Relaxed structures from a DFT study of Rh on Si's site at the Frank partial of interstitial type in Si (Fd-3m)

They can include metastable forms and reference structures, such as a clean host or a free molecule. Learned potentials proposed many of the starting structures, and made any amorphous part.

The defect in the dipole's cell (RhSi623, charge +1), relaxed in r2SCAN:
624
Lattice="20.0514 -20.3168 -0.0005 20.2121 20.3168 -0.0013 0 0 15.3992" pbc="T T T"
Si 25.356 -12.396 0.018
Si 25.373 -10.053 0.049
Si 18.652 -9.756 0.021
Si 14.121 -9.161 0.011
Si 20.901 -9.01 0.036
Si 14.138 -6.769 0.045
Si 30.025 6.499 0
Si 25.571 6.786 0.034
Si 18.799 9.02 0.034
Si 25.585 9.179 0.001
Si 21.047 9.77 0.014
Si 14.333 12.394 0.017
Si 16.606 12.972 0
Si 27.657 -9.528 0.089
Si 27.654 -7.147 0.094
Si 20.926 -6.659 0.07
Si 29.917 -6.576 0.098
Si 23.205 -5.974 0.083
Si 16.374 -5.896 0.065
Si 29.941 -4.184 0.109
Si 23.249 -3.599 0.115
Si 16.387 -3.516 0.112
Si 25.535 -2.894 0.124
Si 11.8 -2.811 0.12
Si 18.668 -2.737 0.116
Si 21.048 2.75 0.112
Si 27.908 2.826 0.074
Si 23.328 3.53 0.099
Si 16.456 3.601 0.128
Si 23.336 5.911 0.056
Si 16.498 5.977 0.09
Si 9.776 6.556 0.124
Si 18.776 6.668 0.069
Si 12.041 7.137 0.108
Si 12.038 9.519 0.088
Si 14.322 10.05 0.052
Si 25.483 -0.476 0.194
Si 18.723 -0.365 0.178
Si 27.714 0.338 0.244
Si 21.004 0.378 0.171
Si 14.168 2.892 0.159
Si 9.756 4.159 0.173
Si 14.176 0.472 0.272
Si 11.913 -0.296 0.426
Si 8.289 -1.338 1.477
Rh 30.878 1.262 1.518
Si 6 -1.137 1.607
Si 5.936 1.125 1.664
Si 33.231 1.284 1.713
Si 22.071 18.349 1.746
Si 19.715 -19.145 1.769
Si 6.383 -4.769 1.845
Si 8.5 -3.633 1.843
Si 35.714 -1.872 1.796
Si 33.575 -1.001 1.752
Si 3.824 1.955 1.751
Si 37.777 1.983 1.759
Si 22.122 16.007 1.842
Si 19.923 19.162 1.771
Si 24.114 -16.064 1.877
Si 17.563 -15.99 1.855
Si 19.758 -15.198 1.868
Si 26.44 -13.255 1.942
Si 13.098 -13.171 1.886
Si 19.759 -12.865 1.905
Si 15.28 -12.213 1.902
Si 21.995 -12.137 1.922
Si 15.283 -9.859 1.933
Si 10.814 -9.569 1.898
Si 17.511 -9.009 1.949
Si 10.859 -7.189 1.892
Si 33.32 -4.745 1.896
Si 35.593 -4.196 1.879
Si 31.366 3.543 1.876
Si 6.359 4.736 1.901
Si 33.367 4.83 1.868
Si 28.853 7.204 1.895
Si 22.197 9.031 1.941
Si 28.898 9.588 1.893
Si 24.425 9.888 1.921
Si 17.701 12.156 1.919
Si 24.43 12.246 1.888
Si 19.935 12.885 1.899
Si 13.247 13.247 1.943
Si 26.614 13.221 1.869
Si 19.927 15.218 1.861
Si 28.739 -10.446 2.018
Si 22.022 -9.798 1.957
Si 24.301 -9.168 1.976
Si 30.996 -7.5 2.016
Si 24.333 -6.797 2.002
Si 17.527 -6.648 1.986
Si 26.622 -6.171 2.018
Si 12.981 -6.027 1.973
Si 19.791 -5.876 1.999
Si 26.691 -3.745 2.035
Si 12.97 -3.592 2.035
Si 19.825 -3.513 2.035
Si 28.991 -3.071 2.032
Si 22.116 -2.785 2.045
Si 15.232 -2.734 2.044
Si 24.497 2.747 2.025
Si 19.892 3.529 2.033
Si 26.761 3.605 2.007
Si 19.921 5.893 1.996
Si 26.733 6.044 1.959
Si 13.108 6.204 2.037
Si 22.183 6.669 1.976
Si 15.389 6.822 2.012
Si 8.693 7.491 2.034
Si 15.41 9.186 1.978
Si 17.683 9.819 1.956
Si 10.954 10.437 2.015
Si 29.047 -0.538 2.076
Si 22.158 -0.41 2.101
Si 24.438 0.349 2.134
Si 17.579 0.422 2.11
Si 17.602 2.797 2.055
Si 10.79 3.153 2.132
Si 13.071 3.796 2.075
Si 15.309 -0.34 2.169
Si 10.87 0.716 2.427
Si 8.815 -0.067 3.34
Si 30.985 0.185 3.502
Si 34.567 1.954 3.532
Si 5.021 -1.928 3.554
Si 7.136 1.594 3.584
Si 20.732 -18.341 3.697
Si 32.492 -1.627 3.711
Si 2.864 -1.159 3.661
Si 36.813 -1.128 3.687
Si 2.82 1.154 3.676
Si 36.735 1.184 3.654
Si 18.9 18.359 3.693
Si 20.829 -16 3.788
Si 23.047 -15.263 3.804
Si 16.487 -15.215 3.792
Si 16.441 -12.894 3.823
Si 23.079 -12.948 3.844
Si 18.653 -12.089 3.835
Si 11.96 -10.218 3.827
Si 9.708 -6.538 3.807
Si 5.176 -4.217 3.76
Si 9.725 -4.147 3.791
Si 32.252 -3.92 3.838
Si 7.441 3.878 3.822
Si 30.043 4.144 3.771
Si 34.538 4.243 3.791
Si 30.018 6.548 3.797
Si 32.135 7.736 3.811
Si 25.585 9.179 3.847
Si 27.746 10.246 3.817
Si 21.048 12.112 3.826
Si 27.787 12.612 3.798
Si 23.261 12.92 3.809
Si 16.608 12.968 3.835
Si 23.22 15.241 3.771
Si 16.629 15.287 3.792
Si 18.847 16.016 3.78
Si 25.359 -12.392 3.867
Si 25.377 -10.047 3.899
Si 18.66 -9.749 3.87
Si 27.661 -9.519 3.937
Si 14.124 -9.155 3.86
Si 20.909 -9.001 3.885
Si 27.657 -7.134 3.944
Si 14.139 -6.765 3.895
Si 20.938 -6.649 3.918
Si 29.915 -6.546 3.943
Si 23.221 -5.961 3.931
Si 16.375 -5.893 3.914
Si 27.965 2.849 3.934
Si 23.333 3.53 3.942
Si 23.338 5.911 3.902
Si 16.498 5.977 3.94
Si 18.776 6.669 3.918
Si 25.572 6.785 3.88
Si 18.799 9.021 3.883
Si 12.037 9.52 3.938
Si 21.047 9.77 3.863
Si 14.322 10.049 3.901
Si 14.335 12.393 3.867
Si 29.936 -4.136 3.964
Si 23.275 -3.584 3.959
Si 16.389 -3.514 3.961
Si 25.578 -2.886 3.972
Si 11.799 -2.811 3.97
Si 18.671 -2.735 3.964
Si 25.664 -0.473 4.04
Si 18.727 -0.364 4.025
Si 21.009 0.379 4.013
Si 21.052 2.751 3.957
Si 14.167 2.892 4.008
Si 16.456 3.602 3.977
Si 9.755 4.159 4.023
Si 9.775 6.556 3.974
Si 12.04 7.138 3.959
Si 27.997 0.343 4.139
Si 14.175 0.472 4.121
Si 11.911 -0.296 4.276
Si 8.286 -1.337 5.328
Si 5.997 -1.138 5.458
Si 5.932 1.123 5.515
Si 33.737 1.162 5.507
Si 31.462 1.432 5.477
Si 19.702 -19.144 5.612
Si 35.848 -1.951 5.621
Si 33.747 -1.103 5.588
Si 3.82 1.954 5.603
Si 37.761 1.987 5.596
Si 22.064 18.351 5.593
Si 19.913 19.161 5.616
Si 24.114 -16.064 5.727
Si 17.567 -15.989 5.711
Si 19.762 -15.201 5.72
Si 13.097 -13.177 5.735
Si 10.812 -9.567 5.749
Si 10.857 -7.188 5.742
Si 6.382 -4.768 5.694
Si 35.631 -4.25 5.73
Si 8.499 -3.633 5.693
Si 31.222 3.718 5.728
Si 33.34 4.821 5.716
Si 28.857 7.201 5.735
Si 28.898 9.586 5.736
Si 24.431 12.245 5.737
Si 19.936 12.884 5.747
Si 26.614 13.222 5.718
Si 19.927 15.216 5.708
Si 22.122 16.008 5.69
Si 26.441 -13.254 5.791
Si 19.758 -12.868 5.756
Si 15.279 -12.212 5.751
Si 21.993 -12.142 5.772
Si 15.283 -9.858 5.782
Si 22.016 -9.806 5.808
Si 24.292 -9.18 5.826
Si 17.513 -9.007 5.798
Si 17.53 -6.646 5.834
Si 12.98 -6.027 5.823
Si 19.795 -5.874 5.846
Si 33.341 -4.749 5.764
Si 6.359 4.737 5.75
Si 19.921 5.893 5.844
Si 26.734 6.048 5.806
Si 22.184 6.668 5.824
Si 22.198 9.031 5.789
Si 15.41 9.186 5.828
Si 17.684 9.822 5.803
Si 24.426 9.887 5.77
Si 17.701 12.16 5.764
Si 13.254 13.244 5.795
Si 28.74 -10.442 5.866
Si 30.998 -7.487 5.86
Si 24.316 -6.815 5.855
Si 26.598 -6.201 5.875
Si 26.644 -3.793 5.9
Si 12.969 -3.591 5.884
Si 19.832 -3.51 5.881
Si 28.923 -3.15 5.941
Si 22.128 -2.782 5.887
Si 15.232 -2.734 5.893
Si 22.189 -0.406 5.921
Si 24.486 0.354 5.946
Si 17.604 2.797 5.903
Si 24.502 2.751 5.865
Si 19.894 3.529 5.879
Si 26.76 3.613 5.851
Si 13.07 3.796 5.924
Si 13.108 6.203 5.886
Si 15.389 6.822 5.862
Si 8.694 7.494 5.883
Si 10.954 10.446 5.862
Si 15.309 -0.34 6.017
Si 17.58 0.422 5.955
Si 10.79 3.152 5.982
Si 28.88 -0.708 6.22
Si 10.867 0.715 6.277
Si 8.809 -0.067 7.192
Si 30.883 0.063 7.244
Si 5.017 -1.93 7.405
Si 7.129 1.593 7.437
Si 20.719 -18.344 7.548
Si 32.554 -1.593 7.5
Si 2.86 -1.161 7.511
Si 2.81 1.153 7.526
Si 36.805 1.174 7.538
Si 34.659 1.959 7.471
Si 20.829 -16.003 7.64
Si 16.478 -15.215 7.639
Si 5.177 -4.22 7.611
Si 9.724 -4.146 7.641
Si 36.831 -1.141 7.551
Si 34.523 4.249 7.637
Si 27.787 12.61 7.646
Si 23.22 15.241 7.62
Si 18.858 16.01 7.635
Si 18.916 18.353 7.554
Si 23.047 -15.266 7.656
Si 23.078 -12.952 7.694
Si 16.438 -12.895 7.673
Si 25.357 -12.395 7.717
Si 18.651 -12.092 7.685
Si 11.96 -10.22 7.676
Si 25.374 -10.051 7.749
Si 18.655 -9.752 7.72
Si 14.122 -9.155 7.709
Si 20.904 -9.006 7.735
Si 14.139 -6.765 7.744
Si 9.707 -6.537 7.657
Si 32.255 -3.883 7.675
Si 7.439 3.877 7.672
Si 29.966 4.193 7.656
Si 23.338 5.911 7.75
Si 29.993 6.577 7.668
Si 25.572 6.786 7.729
Si 32.129 7.735 7.66
Si 18.799 9.022 7.731
Si 25.584 9.179 7.697
Si 21.048 9.77 7.712
Si 27.746 10.243 7.666
Si 21.049 12.111 7.676
Si 14.337 12.39 7.721
Si 23.262 12.919 7.659
Si 16.614 12.954 7.693
Si 16.644 15.268 7.658
Si 27.659 -9.525 7.789
Si 27.657 -7.143 7.797
Si 20.929 -6.655 7.769
Si 29.92 -6.564 7.804
Si 23.208 -5.969 7.782
Si 16.376 -5.893 7.763
Si 29.942 -4.168 7.837
Si 23.256 -3.593 7.814
Si 16.39 -3.514 7.808
Si 25.543 -2.887 7.831
Si 11.799 -2.812 7.82
Si 18.672 -2.735 7.809
Si 21.022 0.379 7.844
Si 21.053 2.751 7.803
Si 27.909 2.836 7.796
Si 23.333 3.529 7.787
Si 16.456 3.601 7.825
Si 16.499 5.977 7.788
Si 9.775 6.556 7.823
Si 18.777 6.669 7.766
Si 12.039 7.138 7.806
Si 12.037 9.521 7.785
Si 14.322 10.047 7.752
Si 25.545 -0.464 7.93
Si 18.735 -0.364 7.862
Si 14.168 2.892 7.857
Si 9.754 4.158 7.872
Si 14.175 0.472 7.969
Si 11.911 -0.297 8.124
Si 27.801 0.316 8.061
Si 8.279 -1.34 9.179
Si 31.371 1.359 9.224
Si 5.99 -1.138 9.31
Si 33.731 -1.108 9.434
Si 5.921 1.123 9.368
Si 33.657 1.153 9.36
Si 22.07 18.348 9.45
Si 19.72 -19.147 9.484
Si 6.383 -4.774 9.547
Si 8.499 -3.635 9.544
Si 35.837 -1.948 9.479
Si 3.804 1.951 9.459
Si 37.785 1.985 9.483
Si 31.196 3.66 9.548
Si 22.126 16.006 9.543
Si 19.921 19.158 9.478
Si 24.112 -16.068 9.578
Si 17.562 -15.99 9.558
Si 19.757 -15.202 9.569
Si 26.438 -13.258 9.641
Si 13.086 -13.195 9.582
Si 19.755 -12.871 9.606
Si 15.269 -12.222 9.6
Si 21.989 -12.145 9.622
Si 15.277 -9.866 9.632
Si 10.811 -9.566 9.599
Si 17.506 -9.014 9.648
Si 10.857 -7.188 9.592
Si 33.331 -4.741 9.602
Si 35.623 -4.249 9.579
Si 6.357 4.734 9.6
Si 33.311 4.797 9.562
Si 28.84 7.222 9.6
Si 22.198 9.031 9.64
Si 28.89 9.598 9.597
Si 24.427 9.888 9.621
Si 17.705 12.151 9.62
Si 24.43 12.246 9.589
Si 19.938 12.882 9.599
Si 13.251 13.249 9.642
Si 26.618 13.213 9.573
Si 19.934 15.213 9.563
Si 28.739 -10.449 9.717
Si 22.011 -9.81 9.657
Si 24.287 -9.186 9.676
Si 31 -7.506 9.715
Si 24.308 -6.823 9.704
Si 17.522 -6.652 9.684
Si 26.589 -6.209 9.723
Si 12.981 -6.027 9.672
Si 19.785 -5.881 9.696
Si 26.625 -3.802 9.748
Si 12.97 -3.591 9.733
Si 19.818 -3.517 9.732
Si 22.105 -2.788 9.74
Si 15.234 -2.734 9.741
Si 24.476 2.749 9.724
Si 19.893 3.53 9.727
Si 26.734 3.611 9.712
Si 19.922 5.895 9.694
Si 26.724 6.05 9.661
Si 13.108 6.203 9.735
Si 22.185 6.669 9.673
Si 15.39 6.82 9.711
Si 8.692 7.489 9.733
Si 15.412 9.182 9.678
Si 17.686 9.815 9.656
Si 10.955 10.433 9.713
Si 28.904 -3.165 9.79
Si 22.132 -0.411 9.788
Si 17.584 0.422 9.798
Si 24.396 0.352 9.822
Si 17.604 2.798 9.751
Si 10.791 3.152 9.831
Si 13.071 3.796 9.773
Si 15.312 -0.34 9.862
Si 28.83 -0.725 10.057
Si 10.871 0.715 10.126
Si 8.814 -0.067 11.037
Si 30.837 0.063 11.08
Si 5.013 -1.929 11.259
Si 32.516 -1.59 11.342
Si 7.135 1.594 11.28
Si 34.595 1.943 11.324
Si 20.709 -18.347 11.426
Si 2.853 -1.161 11.371
Si 36.819 -1.14 11.408
Si 2.803 1.152 11.392
Si 36.756 1.173 11.394
Si 18.907 18.356 11.41
Si 20.825 -16.005 11.49
Si 23.043 -15.269 11.505
Si 16.467 -15.223 11.485
Si 23.074 -12.955 11.544
Si 16.43 -12.902 11.521
Si 18.644 -12.098 11.534
Si 11.958 -10.225 11.525
Si 9.709 -6.539 11.509
Si 5.176 -4.219 11.462
Si 9.726 -4.148 11.492
Si 32.242 -3.884 11.521
Si 7.441 3.877 11.521
Si 29.968 4.168 11.49
Si 34.51 4.238 11.478
Si 29.997 6.558 11.51
Si 32.126 7.729 11.507
Si 27.751 10.235 11.534
Si 21.048 12.111 11.529
Si 27.79 12.605 11.507
Si 23.261 12.919 11.511
Si 16.614 12.956 11.543
Si 23.219 15.241 11.475
Si 16.642 15.27 11.505
Si 18.855 16.012 11.483
Si 25.354 -12.4 11.567
Si 25.37 -10.057 11.598
Si 18.65 -9.757 11.57
Si 27.655 -9.532 11.637
Si 14.12 -9.159 11.559
Si 20.898 -9.012 11.585
Si 27.65 -7.152 11.645
Si 14.137 -6.767 11.594
Si 20.922 -6.661 11.618
Si 29.915 -6.578 11.649
Si 23.2 -5.977 11.631
Si 16.372 -5.896 11.614
Si 27.9 2.822 11.643
Si 23.319 3.534 11.642
Si 23.334 5.914 11.604
Si 16.499 5.976 11.639
Si 18.778 6.669 11.618
Si 25.569 6.79 11.584
Si 18.799 9.021 11.585
Si 25.584 9.181 11.551
Si 12.039 9.516 11.636
Si 21.048 9.769 11.564
Si 14.323 10.046 11.6
Si 14.338 12.388 11.564
Si 29.93 -4.186 11.678
Si 23.24 -3.602 11.662
Si 16.386 -3.516 11.66
Si 25.524 -2.9 11.678
Si 11.801 -2.812 11.669
Si 18.666 -2.738 11.662
Si 18.712 -0.366 11.72
Si 20.985 0.379 11.705
Si 21.041 2.751 11.657
Si 14.169 2.892 11.707
Si 16.458 3.6 11.676
Si 9.755 4.158 11.722
Si 9.775 6.554 11.673
Si 12.041 7.135 11.657
Si 25.507 -0.475 11.769
Si 14.181 0.472 11.818
Si 27.76 0.291 11.894
Si 11.915 -0.296 11.973
Si 8.289 -1.338 13.026
Si 31.304 1.345 13.097
Si 6 -1.138 13.157
Si 5.938 1.123 13.214
Si 33.599 1.158 13.239
Si 19.668 -19.146 13.349
Si 35.807 -1.94 13.331
Si 33.694 -1.104 13.28
Si 3.827 1.954 13.304
Si 22.053 18.352 13.308
Si 19.898 19.16 13.34
Si 24.114 -16.064 13.427
Si 17.555 -15.996 13.404
Si 19.751 -15.208 13.418
Si 13.084 -13.196 13.429
Si 15.267 -12.224 13.449
Si 10.858 -7.193 13.444
Si 6.383 -4.768 13.395
Si 33.336 -4.751 13.435
Si 35.622 -4.245 13.424
Si 8.501 -3.633 13.393
Si 37.714 1.978 13.355
Si 31.203 3.652 13.383
Si 6.359 4.736 13.45
Si 33.315 4.797 13.409
Si 24.431 12.245 13.439
Si 26.614 13.222 13.421
Si 19.925 15.218 13.416
Si 22.119 16.009 13.395
Si 26.44 -13.256 13.491
Si 19.749 -12.876 13.455
Si 21.983 -12.151 13.472
Si 15.277 -9.867 13.481
Si 22.005 -9.817 13.507
Si 10.813 -9.574 13.451
Si 24.279 -9.196 13.525
Si 17.506 -9.014 13.498
Si 17.522 -6.653 13.535
Si 12.98 -6.029 13.523
Si 19.785 -5.881 13.548
Si 19.92 5.893 13.546
Si 26.728 6.047 13.511
Si 22.183 6.668 13.527
Si 28.87 7.17 13.469
Si 22.197 9.031 13.492
Si 15.411 9.185 13.528
Si 28.905 9.565 13.461
Si 17.683 9.822 13.509
Si 24.425 9.888 13.473
Si 17.699 12.161 13.476
Si 19.935 12.885 13.451
Si 13.252 13.243 13.485
Si 28.739 -10.447 13.567
Si 31.001 -7.506 13.562
Si 24.296 -6.836 13.553
Si 26.573 -6.231 13.571
Si 26.598 -3.834 13.591
Si 12.969 -3.593 13.585
Si 19.817 -3.518 13.584
Si 28.864 -3.209 13.618
Si 22.105 -2.79 13.592
Si 15.232 -2.735 13.593
Si 22.116 -0.413 13.635
Si 17.602 2.797 13.605
Si 24.472 2.751 13.572
Si 19.891 3.529 13.583
Si 26.731 3.617 13.552
Si 13.072 3.796 13.624
Si 13.109 6.203 13.586
Si 15.39 6.822 13.562
Si 8.693 7.49 13.583
Si 10.955 10.433 13.563
Si 15.309 -0.34 13.718
Si 17.579 0.421 13.66
Si 24.372 0.355 13.659
Si 10.791 3.152 13.681
Si 28.777 -0.787 13.836
Si 10.873 0.715 13.975
Si 8.817 -0.068 14.888
Si 30.745 -0.063 14.898
Si 5.022 -1.928 15.104
Si 7.14 1.595 15.133
Si 32.487 -1.623 15.195
Si 2.866 -1.159 15.212
Si 2.821 1.153 15.226
Si 34.472 1.938 15.242
Si 20.732 -18.343 15.251
Si 20.827 -16.001 15.338
Si 16.474 -15.225 15.333
Si 5.176 -4.217 15.311
Si 9.725 -4.147 15.341
Si 36.775 -1.133 15.271
Si 36.666 1.177 15.28
Si 34.518 4.24 15.322
Si 27.787 12.611 15.349
Si 23.22 15.242 15.322
Si 18.844 16.018 15.337
Si 18.873 18.362 15.272
Si 23.045 -15.265 15.355
Si 23.077 -12.951 15.393
Si 16.431 -12.902 15.37
Si 18.644 -12.097 15.384
Si 11.959 -10.23 15.376
Si 9.708 -6.538 15.357
Si 32.253 -3.913 15.354
Si 7.441 3.878 15.371
Si 30.04 4.056 15.38
Si 32.129 7.718 15.361
Si 27.746 10.244 15.371
Si 21.048 12.112 15.378
Si 23.261 12.92 15.36
Si 16.625 15.292 15.366
